Relaxed structures from a DFT study of these cases:
- a 2-atom Pd cluster on α-cristobalite SiO2(101) with 4.9 single silanols per nm²
- a single Pd adatom on α-cristobalite SiO2(101) with 4.9 single silanols per nm²
- a 3-atom Pd cluster on α-cristobalite SiO2(101) with 4.9 single silanols per nm²
- a 4-atom Pd cluster on α-cristobalite SiO2(101) with 4.9 single silanols per nm²
- a 5-atom Pd cluster on α-cristobalite SiO2(101) with 4.9 single silanols per nm²
- a 6-atom Pd cluster on α-cristobalite SiO2(101) with 4.9 single silanols per nm²

They can include metastable forms and reference structures, such as a clean host or a free molecule. Learned potentials proposed many of the starting structures, and made any amorphous part.

A slab (H16O64Pd4Si32, net moment 2 μB), relaxed in PBEsol with the first 40 atoms held:
116
Lattice="12.8567 0 0 -2.0524 12.6918 0 0 0 26.8" pbc="T T F"
H 7.08 2.814 2
H 3.353 5.987 2
H -0.375 9.16 2
H 8.755 12.333 2
H 1.73 0.184 2.474
H 10.859 3.357 2.474
H 7.132 6.53 2.474
H 3.405 9.703 2.474
O 5.86 1.102 3.332
O 2.133 4.275 3.332
O 11.262 7.448 3.332
O 7.535 10.621 3.332
Si 6.589 2.542 3.355
Si 2.862 5.715 3.355
Si -0.866 8.888 3.355
Si 8.264 12.061 3.355
Si 2.254 0.294 3.843
O 9.267 0.518 3.774
Si 11.383 3.467 3.843
O 5.539 3.691 3.774
Si 7.656 6.64 3.843
O 1.812 6.864 3.774
Si 3.929 9.813 3.843
O 10.941 10.037 3.774
O 0 2.816 3.898
O 9.129 5.989 3.898
O 5.402 9.162 3.898
O 1.675 12.335 3.898
Si 5.232 0.017 4.345
O 2.383 1.84 4.29
Si 1.505 3.19 4.345
O 11.512 5.013 4.29
Si 10.634 6.363 4.345
O 7.785 8.186 4.29
Si 6.907 9.536 4.345
O 4.058 11.359 4.29
O 7.806 2.578 4.414
O 4.078 5.75 4.414
O 0.351 8.923 4.414
O 9.48 12.096 4.414
Si 9.105 1.715 4.872
O 10.414 2.671 4.882
Si 5.382 4.899 4.866
O 6.693 5.845 4.882
Si 1.645 8.065 4.855
O 2.963 9.01 4.885
Si 10.785 11.235 4.868
O -0.77 12.2 4.878
O 5.249 0.675 5.829
O 1.516 3.82 5.838
O 10.679 6.991 5.839
O 6.972 10.125 5.851
O 8.889 1.152 6.38
O 5.184 4.403 6.404
O 1.366 7.497 6.352
O 10.635 10.647 6.373
O 1.877 11.561 7.203
Si 4.65 0.32 7.29
O 0.135 2.116 7.316
Si 0.91 3.537 7.31
O 9.409 5.228 7.314
Si 10.104 6.699 7.322
O 5.71 8.34 7.342
Si 6.401 9.814 7.333
O 3.559 1.435 7.741
O -0.095 4.738 7.715
O 9.034 7.85 7.711
O 5.303 10.964 7.663
O 3.489 7 7.809
Si 2.016 7.656 7.826
Si 9.413 1.262 7.922
Si 5.716 4.48 7.936
Si -1.703 10.836 7.909
O 10.899 0.641 8.056
O 7.227 3.947 8.061
O -0.217 10.227 8.138
O 2.161 9.188 8.309
O -1.595 12.399 8.31
O 5.85 0.351 8.379
Si 12.42 1.055 8.421
O 9.525 2.806 8.409
O 2.138 3.568 8.373
Si 8.771 4.237 8.438
O 11.302 6.776 8.418
Si 4.928 7.422 8.433
O 7.573 9.898 8.445
Si 1.335 10.584 8.395
O 5.719 5.984 8.599
Si 3.4 2.659 8.793
O 4.776 3.509 8.834
Si 5.071 12.117 8.784
O 8.412 0.409 8.88
Si -0.278 5.883 8.851
O 1.068 6.839 8.893
Si 8.882 9.012 8.852
O 10.148 10.023 8.876
O 4.889 8.309 9.811
O 1.601 11.297 9.843
O 12.477 1.682 9.919
O 8.884 4.944 9.91
H 2.543 11.274 10.131
O 4.645 11.392 10.191
H 0.498 1.865 10.295
O 2.987 2.041 10.278
O -0.568 5.295 10.337
O 8.718 8.357 10.325
H 4.905 10.446 10.254
H 9.732 4.833 10.378
H 8.577 7.394 10.362
H 3.37 1.181 10.535
H 4.442 7.779 10.547
Pd 2.202 6.334 10.81
H 0.256 5.107 10.862
Pd 4.735 5.655 10.863
Pd 2.983 3.877 11.591
Pd 3.392 5.923 12.962

A slab (H16O64Pd4Si32, net moment 2 μB), relaxed in rev-vdW-DF2 with the first 40 atoms held:
116
Lattice="12.8567 0 0 -2.0524 12.6918 0 0 0 26.8" pbc="T T F"
H 7.08 2.814 2
H 3.353 5.987 2
H -0.375 9.16 2
H 8.755 12.333 2
H 1.73 0.184 2.474
H 10.859 3.357 2.474
H 7.132 6.53 2.474
H 3.405 9.703 2.474
O 5.86 1.102 3.332
O 2.133 4.275 3.332
O 11.262 7.448 3.332
O 7.535 10.621 3.332
Si 6.589 2.542 3.355
Si 2.862 5.715 3.355
Si -0.866 8.888 3.355
Si 8.264 12.061 3.355
Si 2.254 0.294 3.843
O 9.267 0.518 3.774
Si 11.383 3.467 3.843
O 5.539 3.691 3.774
Si 7.656 6.64 3.843
O 1.812 6.864 3.774
Si 3.929 9.813 3.843
O 10.941 10.037 3.774
O 0 2.816 3.898
O 9.129 5.989 3.898
O 5.402 9.162 3.898
O 1.675 12.335 3.898
Si 5.232 0.017 4.345
O 2.383 1.84 4.29
Si 1.505 3.19 4.345
O 11.512 5.013 4.29
Si 10.634 6.363 4.345
O 7.785 8.186 4.29
Si 6.907 9.536 4.345
O 4.058 11.359 4.29
O 7.806 2.578 4.414
O 4.078 5.75 4.414
O 0.351 8.923 4.414
O 9.48 12.096 4.414
Si 9.105 1.713 4.874
O 10.416 2.673 4.892
Si 5.378 4.891 4.868
O 6.69 5.846 4.894
Si 1.645 8.062 4.863
O 2.963 9.012 4.894
Si 10.783 11.233 4.872
O -0.767 12.197 4.889
O 5.267 0.676 5.833
O 1.524 3.842 5.833
O 10.658 7.007 5.838
O 6.961 10.158 5.845
O 8.892 1.125 6.375
O 5.163 4.323 6.381
O 1.38 7.48 6.361
O 10.614 10.634 6.372
O 1.886 11.587 7.239
Si 4.663 0.351 7.299
O 0.162 2.127 7.304
Si 0.914 3.564 7.307
O 9.367 5.269 7.335
Si 10.077 6.735 7.327
O 5.671 8.397 7.325
Si 6.377 9.865 7.329
O 3.582 1.494 7.714
O -0.112 4.755 7.708
O 9.014 7.897 7.721
O 5.29 11.023 7.68
O 3.504 6.956 7.847
Si 2.034 7.634 7.839
Si 9.457 1.266 7.902
Si 5.744 4.446 7.896
Si -1.685 10.827 7.896
O 10.939 0.617 8.024
O 7.233 3.831 8.006
O -0.205 10.179 8.083
O 9.608 2.824 8.341
O 2.197 9.179 8.301
O -1.533 12.398 8.278
O 5.849 0.4 8.41
Si 12.459 1.044 8.398
O 2.138 3.611 8.383
Si 8.76 4.207 8.418
O 5.835 5.983 8.438
O 11.294 6.814 8.407
Si 4.981 7.381 8.392
O 7.552 9.942 8.446
Si 1.338 10.56 8.388
Si 3.399 2.691 8.798
Si -0.298 5.904 8.847
Si 5.088 12.182 8.81
O 8.444 0.458 8.89
O 4.762 3.582 8.883
O 1.069 6.835 8.91
Si 8.869 9.066 8.862
O 10.154 10.057 8.892
O 4.989 8.149 9.839
O 12.511 1.664 9.905
O 8.787 4.853 9.92
O 1.527 11.254 9.864
H 2.434 11.202 10.229
O 4.689 11.498 10.246
H 0.531 1.773 10.312
O 2.968 2.024 10.26
O -0.635 5.307 10.323
H 9.64 4.858 10.389
O 8.733 8.446 10.358
H 5.091 10.631 10.441
H 3.348 1.156 10.493
H 8.219 7.631 10.469
H 4.512 7.633 10.55
H 0.137 5.002 10.858
Pd 2.231 6.344 10.901
Pd 4.694 5.34 11.011
Pd 2.774 3.802 11.777
Pd 3.36 5.894 13.11

A slab (H16O64Pd5Si32, net moment 2 μB), relaxed in r2SCAN+rVV10 with the first 40 atoms held:
117
Lattice="12.8567 0 0 -2.0524 12.6918 0 0 0 26.8" pbc="T T F"
H 7.08 2.814 2
H 3.353 5.987 2
H -0.375 9.16 2
H 8.755 12.333 2
H 1.73 0.184 2.474
H 10.859 3.357 2.474
H 7.132 6.53 2.474
H 3.405 9.703 2.474
O 5.86 1.102 3.332
O 2.133 4.275 3.332
O 11.262 7.448 3.332
O 7.535 10.621 3.332
Si 6.589 2.542 3.355
Si 2.862 5.715 3.355
Si -0.866 8.888 3.355
Si 8.264 12.061 3.355
Si 2.254 0.294 3.843
O 9.267 0.518 3.774
Si 11.383 3.467 3.843
O 5.539 3.691 3.774
Si 7.656 6.64 3.843
O 1.812 6.864 3.774
Si 3.929 9.813 3.843
O 10.941 10.037 3.774
O 0 2.816 3.898
O 9.129 5.989 3.898
O 5.402 9.162 3.898
O 1.675 12.335 3.898
Si 5.232 0.017 4.345
O 2.383 1.84 4.29
Si 1.505 3.19 4.345
O 11.512 5.013 4.29
Si 10.634 6.363 4.345
O 7.785 8.186 4.29
Si 6.907 9.536 4.345
O 4.058 11.359 4.29
O 7.806 2.578 4.414
O 4.078 5.75 4.414
O 0.351 8.923 4.414
O 9.48 12.096 4.414
Si 5.378 4.893 4.848
Si 1.645 8.066 4.844
Si 9.104 1.717 4.855
O 10.408 2.672 4.867
O 6.681 5.846 4.869
O 2.955 9.014 4.869
Si 10.782 11.237 4.855
O -0.774 12.197 4.863
O 5.272 0.669 5.823
O 1.517 3.84 5.821
O 10.66 7.007 5.824
O 6.954 10.154 5.835
O 8.897 1.137 6.348
O 5.182 4.316 6.35
O 1.401 7.484 6.333
O 10.624 10.652 6.35
O 1.864 11.641 7.241
Si 4.673 0.376 7.287
O 0.163 2.16 7.313
Si 0.916 3.586 7.293
O 9.34 5.303 7.299
Si 10.072 6.748 7.303
O 5.613 8.463 7.326
Si 6.369 9.893 7.314
O 3.638 1.553 7.689
O -0.085 4.782 7.693
O 9.034 7.922 7.687
O 5.325 11.077 7.661
Si 5.759 4.494 7.847
Si 2.019 7.667 7.81
Si 9.457 1.3 7.861
O 3.482 6.996 7.871
Si -1.697 10.859 7.868
O 10.929 0.658 7.986
O 7.228 3.873 8.006
O -0.219 10.233 8.064
O 2.168 9.216 8.231
O -1.569 12.424 8.24
O 9.596 2.858 8.267
O 2.148 3.619 8.344
O 5.843 6.036 8.315
O 5.853 0.406 8.389
Si 12.441 1.07 8.372
Si 8.762 4.234 8.373
O 11.277 6.795 8.38
Si 4.97 7.407 8.367
O 7.548 9.935 8.414
Si 1.322 10.59 8.357
O 8.442 0.516 8.849
Si 3.418 2.735 8.762
O 4.755 3.669 8.847
Si -0.294 5.928 8.82
Si 8.873 9.084 8.816
O 10.139 10.085 8.844
Si 5.108 12.225 8.781
O 1.034 6.892 8.857
O 5.023 8.112 9.83
O 1.524 11.243 9.834
O 12.456 1.667 9.876
O 8.829 4.866 9.867
O 3.037 2.092 10.226
H 2.411 11.167 10.209
O 4.739 11.552 10.215
H 0.433 1.952 10.266
H 9.685 4.878 10.31
O -0.602 5.328 10.285
O 8.746 8.457 10.299
H 8.264 7.633 10.402
H 3.439 1.26 10.5
H 4.573 7.609 10.546
H 5.194 10.737 10.453
Pd 4.427 5.034 10.752
Pd 2.304 6.565 10.809
H 0.166 5.169 10.881
Pd 2.342 3.822 11.631
Pd 3.813 6.302 12.833
Pd 1.38 5.632 13.101

A slab (H16O64Pd5Si32, net moment 2 μB), relaxed in r2SCAN+rVV10 with the first 40 atoms held:
117
Lattice="12.8567 0 0 -2.0524 12.6918 0 0 0 26.8" pbc="T T F"
H 7.08 2.814 2
H 3.353 5.987 2
H -0.375 9.16 2
H 8.755 12.333 2
H 1.73 0.184 2.474
H 10.859 3.357 2.474
H 7.132 6.53 2.474
H 3.405 9.703 2.474
O 5.86 1.102 3.332
O 2.133 4.275 3.332
O 11.262 7.448 3.332
O 7.535 10.621 3.332
Si 6.589 2.542 3.355
Si 2.862 5.715 3.355
Si -0.866 8.888 3.355
Si 8.264 12.061 3.355
Si 2.254 0.294 3.843
O 9.267 0.518 3.774
Si 11.383 3.467 3.843
O 5.539 3.691 3.774
Si 7.656 6.64 3.843
O 1.812 6.864 3.774
Si 3.929 9.813 3.843
O 10.941 10.037 3.774
O 0 2.816 3.898
O 9.129 5.989 3.898
O 5.402 9.162 3.898
O 1.675 12.335 3.898
Si 5.232 0.017 4.345
O 2.383 1.84 4.29
Si 1.505 3.19 4.345
O 11.512 5.013 4.29
Si 10.634 6.363 4.345
O 7.785 8.186 4.29
Si 6.907 9.536 4.345
O 4.058 11.359 4.29
O 7.806 2.578 4.414
O 4.078 5.75 4.414
O 0.351 8.923 4.414
O 9.48 12.096 4.414
Si 9.097 1.717 4.846
Si 5.379 4.893 4.849
Si 10.78 11.241 4.841
O 10.408 2.665 4.867
O 6.679 5.85 4.865
Si 1.646 8.063 4.854
O 2.953 9.017 4.867
O -0.77 12.191 4.864
O 5.251 0.618 5.849
O 1.618 3.834 5.821
O 10.644 7.009 5.827
O 6.939 10.154 5.837
O 8.825 1.132 6.328
O 5.213 4.307 6.347
O 1.435 7.475 6.345
O 10.572 10.649 6.32
O 0.289 2.041 7.135
O 9.378 5.21 7.231
Si 0.997 3.481 7.265
Si 10.084 6.663 7.3
O 5.597 8.451 7.307
Si 6.38 9.865 7.32
Si 4.796 0.346 7.372
O 2.053 11.585 7.474
O -0.071 4.627 7.636
O 10.999 0.634 7.695
O 5.357 11.035 7.746
Si 9.524 1.267 7.777
O 3.724 1.476 7.814
Si 5.789 4.481 7.849
O 9.003 7.767 7.777
O -0.166 10.208 7.835
Si -1.661 10.808 7.804
O 3.482 6.938 7.943
Si 1.993 7.571 7.86
O 7.255 3.841 8.013
Si 12.477 1.038 8.225
O 9.636 2.803 8.242
O -1.576 12.361 8.236
Si 8.799 4.179 8.344
O 5.886 6.031 8.285
Si 4.987 7.371 8.336
O 6.061 0.467 8.374
O 2.155 3.481 8.404
O 11.303 6.687 8.358
O 2.123 9.102 8.355
O 7.598 9.867 8.382
Si 1.312 10.496 8.417
O 10.252 9.901 8.744
Si 3.504 2.713 8.822
O 4.775 3.703 8.843
Si -0.286 5.77 8.762
O 1.02 6.727 8.838
Si 8.912 9.025 8.793
Si 5.25 12.225 8.841
O 8.666 0.42 8.868
O 12.44 1.911 9.6
O 8.912 4.824 9.826
O 5.087 8.064 9.811
O 1.323 10.947 9.981
H -0.438 4.112 10.226
H 9.798 4.931 10.195
O -0.644 5.056 10.176
H 0.993 11.854 10.246
O 5.073 11.672 10.345
H 12.497 1.358 10.427
O 3.338 2.196 10.381
O 8.792 8.521 10.354
H 4.654 7.622 10.544
H 4.535 10.889 10.486
H 8.044 7.958 10.581
Pd 8.652 12.411 10.584
H 4.127 2.238 10.93
Pd -0.941 11.034 11.081
Pd 1.821 0.78 11.172
Pd 9.535 10.3 11.665
Pd 10.453 12.644 12.353

A slab (H16O64Pd5Si32, net moment 2 μB), relaxed in r2SCAN+rVV10 with the first 40 atoms held:
117
Lattice="12.8567 0 0 -2.0524 12.6918 0 0 0 26.8" pbc="T T F"
H 7.08 2.814 2
H 3.353 5.987 2
H -0.375 9.16 2
H 8.755 12.333 2
H 1.73 0.184 2.474
H 10.859 3.357 2.474
H 7.132 6.53 2.474
H 3.405 9.703 2.474
O 5.86 1.102 3.332
O 2.133 4.275 3.332
O 11.262 7.448 3.332
O 7.535 10.621 3.332
Si 6.589 2.542 3.355
Si 2.862 5.715 3.355
Si -0.866 8.888 3.355
Si 8.264 12.061 3.355
Si 2.254 0.294 3.843
O 9.267 0.518 3.774
Si 11.383 3.467 3.843
O 5.539 3.691 3.774
Si 7.656 6.64 3.843
O 1.812 6.864 3.774
Si 3.929 9.813 3.843
O 10.941 10.037 3.774
O 0 2.816 3.898
O 9.129 5.989 3.898
O 5.402 9.162 3.898
O 1.675 12.335 3.898
Si 5.232 0.017 4.345
O 2.383 1.84 4.29
Si 1.505 3.19 4.345
O 11.512 5.013 4.29
Si 10.634 6.363 4.345
O 7.785 8.186 4.29
Si 6.907 9.536 4.345
O 4.058 11.359 4.29
O 7.806 2.578 4.414
O 4.078 5.75 4.414
O 0.351 8.923 4.414
O 9.48 12.096 4.414
Si 1.648 8.069 4.841
Si 9.102 1.718 4.853
O 10.408 2.67 4.865
Si 5.377 4.892 4.851
O 6.681 5.846 4.865
O 2.956 9.015 4.867
Si 10.78 11.239 4.855
O -0.773 12.194 4.863
O 5.262 0.666 5.822
O 1.536 3.82 5.828
O 10.658 6.978 5.84
O 6.951 10.155 5.832
O 8.88 1.142 6.344
O 5.173 4.319 6.347
O 1.418 7.496 6.334
O 10.606 10.678 6.359
O 1.868 11.603 7.219
Si 4.651 0.355 7.277
O 0.116 2.125 7.254
Si 0.911 3.531 7.281
O 9.307 5.276 7.308
Si 10.055 6.711 7.314
O 5.606 8.44 7.295
Si 6.351 9.876 7.3
O 5.301 11.053 7.648
O 3.582 1.5 7.675
O -0.105 4.725 7.662
O 9.039 7.902 7.699
Si 2.003 7.671 7.824
Si 9.425 1.288 7.862
Si 5.717 4.469 7.866
O 3.471 7.011 7.932
Si -1.726 10.857 7.884
O 10.899 0.647 7.98
O 7.191 3.837 8.003
O -0.244 10.241 8.058
O 9.568 2.841 8.295
O 5.819 6.014 8.32
O 2.125 9.208 8.278
O -1.617 12.413 8.31
O 5.83 0.386 8.378
Si 12.412 1.072 8.359
O 2.104 3.529 8.374
Si 8.711 4.214 8.383
O 11.25 6.711 8.412
Si 4.989 7.398 8.369
O 7.527 9.912 8.402
Si 1.295 10.595 8.356
O 8.414 0.489 8.84
Si 3.422 2.682 8.769
O 4.708 3.644 8.822
Si -0.295 5.86 8.799
O 1.014 6.841 8.822
Si 8.849 9.068 8.82
O 10.126 10.051 8.848
Si 5.078 12.201 8.769
O -0.274 1.688 9.85
O 5.109 8.122 9.82
O 1.46 11.292 9.818
O 8.743 4.837 9.878
H 12.287 2.586 10.033
H 2.361 11.345 10.165
O 4.712 11.507 10.196
H 2.887 1.105 10.301
O 3.248 1.999 10.255
H 9.589 5.065 10.275
O -0.517 5.178 10.253
O 8.697 8.46 10.308
Pd 2.564 6.064 10.426
H 5.114 10.649 10.372
H 7.908 7.943 10.491
H 4.584 7.71 10.553
H 0.254 5.191 10.866
Pd 2.512 3.658 11.575
Pd 4.205 5.496 12.264
Pd 3.035 7.839 12.257
Pd 1.76 5.649 12.99

A slab (H16O64Pd5Si32, net moment 2 μB), relaxed in r2SCAN+rVV10 with the first 40 atoms held:
117
Lattice="12.8567 0 0 -2.0524 12.6918 0 0 0 26.8" pbc="T T F"
H 7.08 2.814 2
H 3.353 5.987 2
H -0.375 9.16 2
H 8.755 12.333 2
H 1.73 0.184 2.474
H 10.859 3.357 2.474
H 7.132 6.53 2.474
H 3.405 9.703 2.474
O 5.86 1.102 3.332
O 2.133 4.275 3.332
O 11.262 7.448 3.332
O 7.535 10.621 3.332
Si 6.589 2.542 3.355
Si 2.862 5.715 3.355
Si -0.866 8.888 3.355
Si 8.264 12.061 3.355
Si 2.254 0.294 3.843
O 9.267 0.518 3.774
Si 11.383 3.467 3.843
O 5.539 3.691 3.774
Si 7.656 6.64 3.843
O 1.812 6.864 3.774
Si 3.929 9.813 3.843
O 10.941 10.037 3.774
O 0 2.816 3.898
O 9.129 5.989 3.898
O 5.402 9.162 3.898
O 1.675 12.335 3.898
Si 5.232 0.017 4.345
O 2.383 1.84 4.29
Si 1.505 3.19 4.345
O 11.512 5.013 4.29
Si 10.634 6.363 4.345
O 7.785 8.186 4.29
Si 6.907 9.536 4.345
O 4.058 11.359 4.29
O 7.806 2.578 4.414
O 4.078 5.75 4.414
O 0.351 8.923 4.414
O 9.48 12.096 4.414
Si 5.378 4.893 4.849
Si 1.653 8.063 4.844
Si 9.104 1.719 4.856
O 10.408 2.674 4.865
O 6.681 5.847 4.864
O 2.95 9.027 4.863
Si 10.779 11.236 4.859
O -0.774 12.191 4.865
O 5.248 0.668 5.821
O 1.479 3.832 5.831
O 10.672 7.005 5.818
O 6.935 10.203 5.811
O 5.177 4.323 6.346
O 1.495 7.438 6.322
O 8.904 1.157 6.358
O 10.601 10.662 6.367
O 5.519 8.529 7.232
Si 4.597 0.471 7.278
O 0.106 2.181 7.33
Si 0.864 3.611 7.309
O 9.22 5.37 7.28
Si 10.015 6.78 7.267
Si 6.286 9.953 7.259
O 1.741 11.758 7.297
O 3.61 1.694 7.623
O 9.002 8.004 7.561
O 5.262 11.152 7.608
O -0.158 4.803 7.703
Si 2.015 7.695 7.832
Si 9.41 1.353 7.888
Si 5.712 4.535 7.86
Si -1.754 10.873 7.895
O 7.171 3.881 8.047
O 10.876 0.719 8.084
O 3.481 7.083 8.101
O 2.14 9.28 8.099
O -0.276 10.263 8.117
O 5.876 6.102 8.224
O 9.537 2.915 8.282
Si 1.278 10.614 8.343
O -1.655 12.43 8.279
O 5.776 0.474 8.386
Si 12.405 1.11 8.418
O 2.066 3.667 8.386
Si 8.7 4.289 8.377
O 11.184 6.814 8.378
Si 5.024 7.468 8.361
O 7.463 9.977 8.367
Si 8.754 9.078 8.749
Si 5.03 12.285 8.742
O 8.368 0.564 8.849
Si 3.382 2.823 8.77
Si -0.33 6.009 8.778
O 0.964 6.965 8.808
O 4.672 3.796 8.851
O 10.055 10.071 8.869
O 5.244 8.131 9.831
O 12.507 1.718 9.913
O 8.951 4.877 9.872
O 1.613 11.156 9.866
H 8.72 5.795 10.058
O 8.377 8.292 10.115
H 2.562 11.258 10.069
O 3.031 2.153 10.205
H 6.148 8.092 10.176
O 4.612 11.572 10.152
H 0.524 1.817 10.307
O -0.47 5.456 10.314
H 5.075 10.77 10.414
H 11.584 4.961 10.524
H 3.677 1.595 10.643
H 9.071 8.273 10.873
Pd 10.871 9.684 11.095
Pd 0.573 9.794 11.308
Pd -0.513 7.372 11.642
Pd 9.965 7.688 12.631
Pd -0.902 9.214 13.326

A slab (H16O64Pd5Si32, net moment 2 μB), relaxed in PBEsol with the first 40 atoms held:
117
Lattice="12.8567 0 0 -2.0524 12.6918 0 0 0 26.8" pbc="T T F"
H 7.08 2.814 2
H 3.353 5.987 2
H -0.375 9.16 2
H 8.755 12.333 2
H 1.73 0.184 2.474
H 10.859 3.357 2.474
H 7.132 6.53 2.474
H 3.405 9.703 2.474
O 5.86 1.102 3.332
O 2.133 4.275 3.332
O 11.262 7.448 3.332
O 7.535 10.621 3.332
Si 6.589 2.542 3.355
Si 2.862 5.715 3.355
Si -0.866 8.888 3.355
Si 8.264 12.061 3.355
Si 2.254 0.294 3.843
O 9.267 0.518 3.774
Si 11.383 3.467 3.843
O 5.539 3.691 3.774
Si 7.656 6.64 3.843
O 1.812 6.864 3.774
Si 3.929 9.813 3.843
O 10.941 10.037 3.774
O 0 2.816 3.898
O 9.129 5.989 3.898
O 5.402 9.162 3.898
O 1.675 12.335 3.898
Si 5.232 0.017 4.345
O 2.383 1.84 4.29
Si 1.505 3.19 4.345
O 11.512 5.013 4.29
Si 10.634 6.363 4.345
O 7.785 8.186 4.29
Si 6.907 9.536 4.345
O 4.058 11.359 4.29
O 7.806 2.578 4.414
O 4.078 5.75 4.414
O 0.351 8.923 4.414
O 9.48 12.096 4.414
Si 9.103 1.716 4.863
O 10.412 2.672 4.879
Si 5.383 4.891 4.859
O 6.684 5.854 4.882
Si 1.65 8.061 4.864
O 2.959 9.018 4.883
Si 10.791 11.24 4.852
O -0.769 12.206 4.878
O 5.235 0.669 5.831
O 1.593 3.821 5.84
O 10.602 7.002 5.846
O 6.91 10.147 5.853
O 10.669 10.615 6.338
O 8.876 1.128 6.356
O 5.21 4.298 6.36
O 1.434 7.471 6.362
O 0.03 2.205 7.184
Si 4.648 0.401 7.313
Si 0.896 3.568 7.275
Si 10.021 6.756 7.343
Si 6.279 9.934 7.332
O 1.849 11.652 7.315
O 9.25 5.329 7.35
O 5.484 8.517 7.354
O -0.078 4.815 7.6
O 3.582 1.564 7.712
O 5.27 11.148 7.686
O 8.999 7.934 7.803
Si 9.43 1.314 7.875
Si 5.729 4.508 7.886
Si 1.967 7.637 7.89
Si -1.678 10.914 7.854
O 10.897 0.638 8.006
O 7.184 3.854 8.142
O 3.429 6.953 8.06
O -1.542 12.508 8.091
O -0.227 10.249 8.17
Si 12.416 1.115 8.301
O 9.598 2.879 8.252
O 5.854 6.072 8.278
O 2.15 9.196 8.28
O 5.841 0.496 8.398
Si 8.732 4.238 8.447
O 11.24 6.799 8.412
Si 4.948 7.41 8.406
O 7.46 9.945 8.445
Si 1.345 10.59 8.441
O 2.013 3.498 8.467
Si 3.4 2.739 8.809
Si -0.331 5.89 8.791
Si 8.829 9.18 8.832
O 10.092 10.173 8.789
Si 5.076 12.29 8.84
O 8.436 0.555 8.902
O 4.657 3.759 8.858
O 0.953 6.883 8.912
O 12.546 1.823 9.781
O 5.125 8.056 9.897
O 1.712 11.13 9.942
O 8.883 4.813 9.959
H -0.426 4.182 10.245
O -0.697 5.119 10.183
H 0.553 1.484 10.305
H 9.797 4.954 10.274
O 4.813 11.677 10.317
H 1.14 11.92 10.319
O 3.275 2.144 10.358
O 8.745 8.734 10.427
H 3.899 11.356 10.453
H 4.614 7.668 10.623
H 7.875 8.401 10.71
H 4.095 2.219 10.875
Pd -0.622 10.685 10.916
Pd 10.152 12.466 11.011
Pd 1.975 0.573 11.225
Pd 9.96 10.124 11.88
Pd -1.332 11.765 13.095

A slab (H16O64Pd5Si32, net moment 2 μB), relaxed in rev-vdW-DF2 with the first 40 atoms held:
117
Lattice="12.8567 0 0 -2.0524 12.6918 0 0 0 26.8" pbc="T T F"
H 7.08 2.814 2
H 3.353 5.987 2
H -0.375 9.16 2
H 8.755 12.333 2
H 1.73 0.184 2.474
H 10.859 3.357 2.474
H 7.132 6.53 2.474
H 3.405 9.703 2.474
O 5.86 1.102 3.332
O 2.133 4.275 3.332
O 11.262 7.448 3.332
O 7.535 10.621 3.332
Si 6.589 2.542 3.355
Si 2.862 5.715 3.355
Si -0.866 8.888 3.355
Si 8.264 12.061 3.355
Si 2.254 0.294 3.843
O 9.267 0.518 3.774
Si 11.383 3.467 3.843
O 5.539 3.691 3.774
Si 7.656 6.64 3.843
O 1.812 6.864 3.774
Si 3.929 9.813 3.843
O 10.941 10.037 3.774
O 0 2.816 3.898
O 9.129 5.989 3.898
O 5.402 9.162 3.898
O 1.675 12.335 3.898
Si 5.232 0.017 4.345
O 2.383 1.84 4.29
Si 1.505 3.19 4.345
O 11.512 5.013 4.29
Si 10.634 6.363 4.345
O 7.785 8.186 4.29
Si 6.907 9.536 4.345
O 4.058 11.359 4.29
O 7.806 2.578 4.414
O 4.078 5.75 4.414
O 0.351 8.923 4.414
O 9.48 12.096 4.414
Si 9.102 1.714 4.868
O 10.414 2.671 4.89
Si 5.38 4.888 4.864
O 6.686 5.851 4.892
Si 1.649 8.058 4.869
O 2.96 9.018 4.893
Si 10.786 11.236 4.86
O -0.767 12.201 4.888
O 5.242 0.676 5.833
O 1.591 3.835 5.839
O 10.615 7.01 5.845
O 6.913 10.165 5.848
O 10.631 10.605 6.344
O 8.857 1.115 6.356
O 5.188 4.277 6.359
O 1.434 7.445 6.361
O 0.08 2.159 7.171
Si 4.653 0.392 7.316
Si 0.901 3.557 7.277
O 9.28 5.301 7.334
Si 10.025 6.748 7.338
O 5.523 8.493 7.342
Si 6.291 9.931 7.331
O 1.868 11.631 7.303
O -0.108 4.776 7.621
O 3.569 1.543 7.722
O 5.256 11.125 7.699
O 8.978 7.914 7.783
O 10.918 0.596 7.949
Si 9.448 1.284 7.867
Si 5.745 4.47 7.877
Si 1.993 7.605 7.884
Si -1.672 10.858 7.857
O 3.461 6.917 8.039
O 7.205 3.798 8.08
O -0.21 10.19 8.101
O -1.522 12.452 8.138
Si 12.435 1.072 8.28
O 9.635 2.85 8.254
O 5.893 6.037 8.27
O 2.187 9.168 8.269
O 5.845 0.488 8.411
Si 8.745 4.203 8.421
O 11.243 6.801 8.417
Si 4.983 7.378 8.389
O 7.485 9.964 8.436
Si 1.349 10.55 8.41
O 2.024 3.508 8.469
Si 3.402 2.727 8.82
Si -0.333 5.879 8.801
Si 8.827 9.149 8.839
O 10.126 10.106 8.824
O 8.458 0.528 8.906
O 4.68 3.726 8.867
O 0.975 6.85 8.907
Si 5.082 12.277 8.853
O 12.514 1.79 9.762
O 8.834 4.79 9.939
O 5.16 8.033 9.884
O 1.673 11.082 9.926
O -0.696 5.133 10.212
H 0.465 1.469 10.335
H -0.418 4.202 10.304
H 9.726 4.938 10.305
O 4.84 11.668 10.34
H 1.106 11.845 10.303
O 3.254 2.121 10.365
O 8.698 8.652 10.415
H 3.943 11.32 10.5
H 4.682 7.629 10.623
H 7.827 8.29 10.66
H 4.06 2.201 10.903
Pd 10.031 12.376 11.016
Pd -0.648 10.615 11.2
Pd 1.915 0.532 11.341
Pd 9.849 10.072 12.043
Pd -1.547 11.893 13.228
